Relaxed structures from a DFT study of a regular Si atom (as a self-trapping site) near the interface of monoclinic HfO2(001) on amorphous SiO2

They can include metastable forms and reference structures, such as a clean host or a free molecule. Learned potentials proposed many of the starting structures, and made any amorphous part.

A periodic cell (Hf100O356Si78, charge -1, net moment 1 μB), relaxed in HSE06:
534
Lattice="11.5873 11.5557 0 -11.3424 11.5557 0 0 0 26.6217" pbc="T T T"
O -0.964 1.829 0.111
O 0.527 4.082 0.056
O 2.873 8.646 0.087
O -3.526 8.836 0.102
O 7.938 8.835 0.105
O -8.007 11.329 0.097
O 3.453 11.329 0.089
O -0.843 13.388 0.11
O 0.648 15.641 0.058
O 2.997 20.205 0.094
O 1.172 6.738 0.201
O 1.301 18.295 0.216
O -5.178 15.712 0.317
O 6.284 15.714 0.311
O -1.832 5.301 0.518
O 0.586 9.311 0.508
O -8.56 13.858 0.517
O 2.902 13.86 0.512
O -1.71 16.857 0.524
O 0.709 20.868 0.519
O -3.885 11.818 0.62
O 7.577 11.815 0.624
Hf -5.774 11.411 0.686
Hf 5.686 11.41 0.689
O -6.015 7.027 0.758
O 5.445 7.024 0.763
Hf 3.536 6.786 0.957
Hf -1.469 9.019 0.973
Hf 3.664 18.345 0.955
Hf -1.347 20.574 0.981
Hf 0.786 2.235 1.229
Hf 0.907 13.793 1.229
Hf -3.705 4.491 1.254
Hf -3.581 16.045 1.262
Hf 9.245 12.348 1.414
Hf -2.22 12.351 1.414
Hf -6.61 14.753 1.402
Hf 4.852 14.756 1.396
Hf 0.128 5.59 1.585
Hf -9.057 10.104 1.561
Hf 2.406 10.104 1.55
Hf 0.249 17.146 1.593
Hf -4.646 7.996 1.679
Hf 6.818 7.991 1.681
O 3.62 4.904 1.758
O -10.144 11.875 1.783
O 1.317 11.877 1.775
O -3.026 14.244 1.823
O 8.436 14.244 1.815
O 3.74 16.464 1.759
O -5.61 9.737 1.889
O 5.857 9.734 1.887
O -0.841 7.355 1.997
O -0.716 18.911 2.008
O -1.338 10.694 2.395
O 10.128 10.693 2.401
O -5.871 13.005 2.366
O 5.594 13.009 2.362
O 0.909 3.781 2.545
O -3.722 6.172 2.462
O 1.03 15.336 2.546
O -3.6 17.726 2.469
O -8.18 8.359 2.569
O 3.286 8.364 2.56
O -0.641 1.748 2.742
O -2.85 8.673 2.716
O 8.615 8.671 2.72
O -0.521 13.305 2.741
O 1.685 6.278 2.803
O -7.608 10.965 2.79
O 3.86 10.969 2.775
O -5.037 15.574 2.835
O 6.426 15.577 2.827
O 1.799 17.829 2.824
O -1.137 5.121 3.226
O -7.795 14.414 3.233
O 3.669 14.416 3.225
O -1.02 16.675 3.23
O 1.25 9.746 3.263
O -3.199 12.117 3.286
O 8.269 12.119 3.287
O 1.372 21.298 3.274
O -5.576 7.586 3.49
O 5.889 7.586 3.494
Hf 2.62 4.624 3.697
Hf -1.971 6.975 3.711
Hf 4.838 9.355 3.747
Hf -11.125 11.562 3.662
Hf 0.339 11.562 3.656
Hf -4.196 13.85 3.704
Hf 7.271 13.852 3.694
Hf 2.743 16.178 3.701
Hf -1.851 18.53 3.719
Hf -6.627 9.354 3.754
Hf -7.372 12.614 4.043
Hf 4.095 12.614 4.032
Hf 1.771 7.937 4.127
Hf -2.8 10.304 4.104
Hf 8.667 10.303 4.106
Hf 1.893 19.491 4.138
Hf -0.604 3.358 4.164
Hf -5.148 5.693 4.181
Hf -0.488 14.913 4.167
Hf -5.026 17.248 4.188
O -9.404 12.348 4.416
O 2.06 12.354 4.403
O -2.608 3.045 4.505
O 4.322 5.392 4.476
O -4.81 10.035 4.461
O 6.656 10.038 4.454
O -2.487 14.597 4.518
O 4.445 16.95 4.479
O -0.24 7.571 4.552
O -0.115 19.116 4.567
O -0.921 10.564 5.041
O 10.549 10.56 5.048
O -5.479 12.877 5.041
O 5.987 12.881 5.033
O 1.311 3.642 5.102
O -3.246 5.939 5.115
O 3.642 8.26 5.148
O 1.429 15.203 5.101
O -3.123 17.492 5.122
O -7.819 8.257 5.16
O -0.308 1.473 5.338
O 4.382 10.733 5.34
O -0.186 13.03 5.337
O 2.064 6.082 5.391
O -2.511 8.392 5.366
O -7.084 10.726 5.353
O -4.735 15.34 5.395
O 6.732 15.342 5.386
O 2.194 17.637 5.415
O -2.385 19.946 5.37
O 1.362 8.978 5.905
O -3.184 11.305 5.924
O 8.284 11.301 5.925
O -7.744 13.599 5.91
O 3.721 13.611 5.896
O 1.488 20.529 5.921
O -0.965 4.384 5.955
O -5.507 6.598 6.048
O -0.844 15.942 5.962
O 5.956 6.593 6.053
Hf 1.596 1.744 6.296
Hf -2.979 4.061 6.35
Hf -0.61 8.627 6.338
Hf -5.182 10.969 6.304
Hf 6.285 10.963 6.298
Hf 1.719 13.302 6.285
Hf -0.488 20.178 6.347
Hf 3.923 6.356 6.376
Hf -2.864 15.618 6.366
Hf 4.053 17.917 6.38
Hf 3.105 9.664 6.74
Hf -1.439 11.982 6.718
Hf 10.032 11.978 6.718
Hf -6.028 14.321 6.739
Hf 5.444 14.311 6.721
Hf 0.781 5.072 6.792
Hf -3.763 7.354 6.794
Hf -8.356 9.66 6.753
Hf 0.898 16.623 6.794
Hf -3.646 18.909 6.802
O -9.323 11.448 7.046
O 2.139 11.459 7.028
O 4.359 4.534 7.139
O -4.75 9.128 7.101
O 6.716 9.129 7.093
O -2.368 13.798 7.141
O 9.094 13.794 7.127
O 4.493 16.094 7.139
O -0.162 6.857 7.212
O -0.02 18.414 7.236
O -0.588 10.284 7.637
O -0.459 21.834 7.644
O 1.645 3.354 7.715
O 4 7.965 7.748
O -5.135 12.607 7.666
O 6.334 12.606 7.655
O 1.779 14.911 7.71
O -2.898 5.657 7.766
O -7.462 7.96 7.767
O -2.767 17.217 7.776
O 0.107 1.285 7.949
O -6.677 10.522 7.937
O 4.785 10.524 7.924
O 0.227 12.85 7.947
O 2.444 5.924 8
O -2.113 8.2 8.023
O -4.319 15.18 8.004
O 7.147 15.181 7.992
O 2.576 17.472 8.04
O -1.982 19.751 8.027
O 2.004 9.327 8.479
O -2.517 11.64 8.517
O 8.956 11.64 8.518
O 4.41 13.992 8.534
O 2.133 20.856 8.51
O -0.304 4.721 8.616
O -7.062 13.992 8.554
O -0.178 16.261 8.619
O -4.797 7.037 8.677
O 6.675 7.05 8.679
Hf -5.795 8.809 8.944
Hf 5.659 8.813 8.948
Hf -10.373 11.116 8.882
Hf 1.095 11.118 8.87
Hf -3.435 13.431 8.913
Hf 8.041 13.432 8.903
Hf 3.322 4.225 9.005
Hf 3.45 15.762 8.974
Hf -1.231 6.525 9.065
Hf -1.112 18.064 9.068
Hf -6.635 12.16 9.3
Hf 4.835 12.152 9.288
Hf 0.168 2.906 9.38
Hf -4.358 5.208 9.441
Hf 2.501 7.564 9.44
Hf -2.085 9.833 9.36
Hf 9.377 9.829 9.359
Hf 0.284 14.447 9.38
Hf -4.254 16.781 9.477
Hf 2.612 19.11 9.46
O -4.073 9.539 9.726
O 7.394 9.544 9.719
O -8.628 11.803 9.674
O 2.836 11.826 9.653
O -6.259 16.478 9.818
O -1.82 2.435 9.86
O 0.5 7.173 9.881
O -1.702 13.986 9.878
O 5.221 16.447 9.86
O 0.652 18.652 9.926
O -0.211 10.149 10.194
O -0.084 21.683 10.202
O 2.032 3.16 10.309
O -4.748 12.392 10.262
O 6.724 12.41 10.25
O 2.148 14.742 10.302
O -2.493 5.384 10.398
O -7.037 7.736 10.389
O 4.41 7.803 10.369
O -2.348 16.92 10.397
O 0.471 0.983 10.547
O -6.323 10.225 10.52
O 5.157 10.259 10.51
O 0.6 12.552 10.549
O -4.009 14.838 10.543
O 7.474 14.854 10.529
O 2.719 5.734 10.559
O 2.961 17.157 10.637
O -1.786 7.925 10.724
O -1.653 19.464 10.72
O 2.103 8.856 11.084
O -2.49 10.948 11.138
O 8.973 10.941 11.14
O -7.011 13.168 11.089
O 4.451 13.186 11.063
O 2.233 20.382 11.111
O -0.192 3.856 11.243
O -0.084 15.413 11.26
O -4.747 6.115 11.506
Hf -9.017 12.76 11.536
Hf 2.458 12.753 11.526
O -4.597 17.599 11.492
Hf -2.214 3.627 11.581
Hf 4.631 5.822 11.639
Hf -4.396 10.449 11.606
Hf 7.062 10.449 11.603
Hf -2.125 15.178 11.59
Hf 4.837 17.476 11.625
Hf 0.123 8.257 11.697
Hf 0.229 19.794 11.713
Hf -0.7 11.532 11.828
Hf 10.76 11.525 11.829
Hf -5.201 13.748 11.823
Hf 6.265 13.76 11.789
Hf 3.86 9.432 11.877
Hf -7.61 9.459 11.902
Hf 1.646 4.593 12.009
Hf 1.679 16.141 12.03
O 3.033 11.126 12.326
Hf -3.041 7.022 12.377
O -3.931 8.749 12.371
O 7.501 8.733 12.351
O -8.432 11.132 12.36
Hf -2.963 18.552 12.365
O 5.141 15.417 12.49
O 1.448 6.932 12.601
O -6.27 15.362 12.616
O 1.586 18.42 12.575
O -0.439 9.84 12.709
O -0.323 21.385 12.713
O -1.688 13.178 12.814
O 9.765 13.194 12.797
O 2.671 14.443 12.842
O 2.562 2.842 12.867
O -4.129 12.209 12.895
O 7.331 12.225 12.875
O -7.459 7.696 12.998
O 3.985 7.727 13.024
O -3.693 14.604 13.05
O 7.746 14.624 13.039
O -2.1 4.931 13.086
O -5.995 10.466 13.099
O 5.46 10.503 13.086
O -1.99 16.486 13.094
O -0.989 7.063 13.161
O -10.649 12.191 13.151
O 0.824 12.206 13.155
O -0.861 18.614 13.166
O 3.243 5.403 13.301
O 3.411 16.934 13.273
Si 4.125 14.664 13.536
O 0.505 4.777 13.624
Si 2.7 6.906 13.61
O -6.566 13.086 13.642
O 4.912 13.16 13.59
Si 8.375 13.257 13.639
Si -7.336 14.588 13.58
Si 2.84 18.426 13.588
Si -3.076 13.235 13.656
O 0.599 16.328 13.654
Si -0.843 5.569 13.909
Si -0.753 17.132 13.931
Si 5.152 11.61 14.222
O 1.597 9.829 14.289
Si -6.297 11.549 14.261
O 1.729 21.356 14.271
O -3.405 6.914 14.357
O -3.276 18.473 14.357
Si -10.629 11.263 14.461
Si 0.817 11.284 14.471
O 2.295 7.412 15.1
O -7.51 10.962 15.113
O -0.691 11.02 15.061
O 10.802 11.006 15.074
O 3.906 11.088 15.065
O -7.491 15.017 15.086
O 4.018 15.061 15.055
O 2.43 18.944 15.068
O -3.143 13.215 15.28
O 8.319 13.23 15.264
O -5.189 11.761 15.408
O 6.25 11.805 15.38
O -1.028 5.373 15.515
O -0.925 16.933 15.535
Si 1.728 20.331 15.536
Si 1.617 8.809 15.558
O -2.491 9.084 15.55
O 8.96 9.099 15.557
O -9.799 11.946 15.697
O 1.614 11.967 15.731
Si -3.233 7.64 15.762
Si -3.119 19.205 15.761
O 0.179 20.169 15.94
O 0.075 8.666 15.999
Si -1.119 9.773 16.013
Si -0.988 21.307 16.006
Si -4.452 12.918 16.24
Si 7.009 12.938 16.224
Si -8.563 11.089 16.311
Si 2.893 11.142 16.299
O -4.683 7.853 16.424
O 6.769 7.853 16.414
O -5.354 14.266 16.434
O 6.124 14.295 16.439
Si -6.747 15.11 16.497
Si 4.732 15.14 16.485
O -9.045 9.575 16.699
O 2.468 9.614 16.691
O 4.768 5.132 16.777
O 4.896 16.719 16.769
O -2.432 6.857 16.965
O -2.319 18.432 16.973
Si -1.198 5.824 17.05
Si -1.09 17.395 17.068
O -1.276 10.334 17.504
O 10.245 10.289 17.51
O -7.803 14.507 17.549
O 3.66 14.54 17.522
O 0.154 6.547 17.567
O 4.573 7.69 17.648
O -7.938 11.855 17.575
O 3.532 11.897 17.564
O 0.266 18.116 17.579
O -6.884 7.71 17.656
O -4.139 12.329 17.713
O 7.327 12.324 17.686
Si -5.371 8.309 17.789
Si 6.078 8.306 17.78
Si 4.199 6.131 17.921
O -5.133 9.893 17.895
O 6.305 9.893 17.876
Si 4.32 17.707 17.919
O 2.621 5.98 18.128
O 2.74 17.559 18.114
O -1.435 4.655 18.196
O -1.325 16.227 18.213
Si -8.272 13.222 18.382
Si 3.202 13.261 18.373
O 1.495 1.688 18.696
Si -4.429 11.081 18.733
Si 7.029 11.077 18.704
O 1.629 13.284 18.702
Si 1.2 6.356 18.771
Si 1.321 17.918 18.773
Si -1.405 10.591 19.074
Si 10.062 10.571 19.072
O -4.808 7.678 19.187
O 6.648 7.687 19.18
O 4.974 5.651 19.253
O 5.085 17.213 19.252
O -2.996 10.703 19.404
O 8.464 10.679 19.361
O -0.591 11.93 19.438
O 10.855 11.92 19.447
O 1.327 7.707 19.628
O 1.448 19.262 19.641
Si -0.755 4.366 19.67
O 0.65 5.171 19.721
O -7.386 13.257 19.713
O 4.101 13.291 19.697
Si -0.633 15.93 19.681
O 0.779 16.724 19.717
Si 0.38 1.454 19.849
Si 0.512 13.026 19.848
O -0.71 9.387 19.911
O -5.516 11.381 19.888
O 5.955 11.396 19.865
O -0.597 20.935 19.935
O -0.446 2.823 19.99
Si -5.333 6.42 20.05
Si 6.135 6.428 20.049
O -0.328 14.385 19.997
O -4.102 5.43 20.314
O -3.968 17.004 20.318
O 1.824 10.118 20.449
Si 0.73 8.914 20.489
O -9.645 10.113 20.464
Si 0.848 20.464 20.506
Si -6.528 12.33 20.703
Si 4.945 12.344 20.683
O -1.684 4.852 20.907
O -1.554 16.418 20.921
O -10.162 12.543 21.201
O 1.312 12.551 21.196
Si -3.145 5.006 21.542
O -6.009 6.818 21.477
O 5.456 6.824 21.475
O 3.805 11.54 21.546
O -5.518 13.272 21.525
O 5.956 13.269 21.521
Si -3.02 16.569 21.548
Si -9.271 11.227 21.593
Si 2.202 11.231 21.578
O -7.665 11.531 21.575
O 0.55 8.479 22.044
O 5.345 15.75 21.993
O -6.119 15.755 21.993
O 7.87 15.146 22.149
O -3.597 15.15 22.145
O 0.672 20.025 22.059
Si -5.098 14.559 22.379
Si 6.369 14.556 22.379
Si 5.031 5.706 22.565
Si 5.153 17.256 22.566
O -3.176 6.193 22.668
O -3.052 17.751 22.678
O -9.758 10.601 23.027
O 1.721 10.602 23.013
O 3.54 5.83 23.109
O 3.662 17.382 23.109
Si 0.747 9.331 23.402
Si 0.863 20.881 23.415
O -5.461 5.844 23.847
O -5.341 17.405 23.848
O -0.687 9.817 23.938
O -5.28 14.035 23.908
O 6.183 14.032 23.907
O -0.575 21.361 23.948
Si -4.067 6.613 23.974
Si -3.946 18.173 23.98
O -4.345 8.175 24.242
O 7.119 8.178 24.246
O 10.263 12.249 24.337
O -1.207 12.255 24.334
O -0.227 2.977 24.423
O 1.711 4.665 24.364
O -0.108 14.538 24.424
O 1.831 16.225 24.367
O -3.181 10.41 24.49
O 8.279 10.415 24.498
Si 3.217 5.175 24.564
O 1.333 8.41 24.591
O -7.808 12.992 24.595
O 3.654 12.993 24.591
Si 3.338 16.731 24.565
O 1.452 19.963 24.604
O -0.749 5.495 24.757
Si -1.655 10.763 24.798
Si 9.807 10.761 24.805
O -0.629 17.054 24.761
Si -6.532 13.991 24.907
Si 4.931 13.99 24.906
O -7.196 15.45 24.929
O 4.267 15.45 24.93
Si 0.334 4.352 25.069
Si 0.454 15.911 25.072
Si -0.365 1.605 25.215
Si -0.247 13.164 25.213
O -3.309 6.031 25.282
Si -4.188 9.415 25.291
Si 7.274 9.417 25.297
O -3.19 17.591 25.291
O 3.441 6.217 25.714
O -5.515 10.203 25.715
O 5.946 10.202 25.718
O -10.206 12.628 25.678
O 1.255 12.629 25.671
O 3.565 17.776 25.713
Si -1.776 6.214 25.77
Si -1.656 17.77 25.777
O -1.321 7.719 26.003
Si -8.572 12.654 25.988
Si 2.889 12.655 25.982
O -1.196 19.274 26.013
Si 1.376 8.218 26.19
Si 1.498 19.775 26.202
O -1.491 10.758 26.412
O 9.972 10.758 26.42
O -6.13 13.391 26.376
O 5.332 13.39 26.375
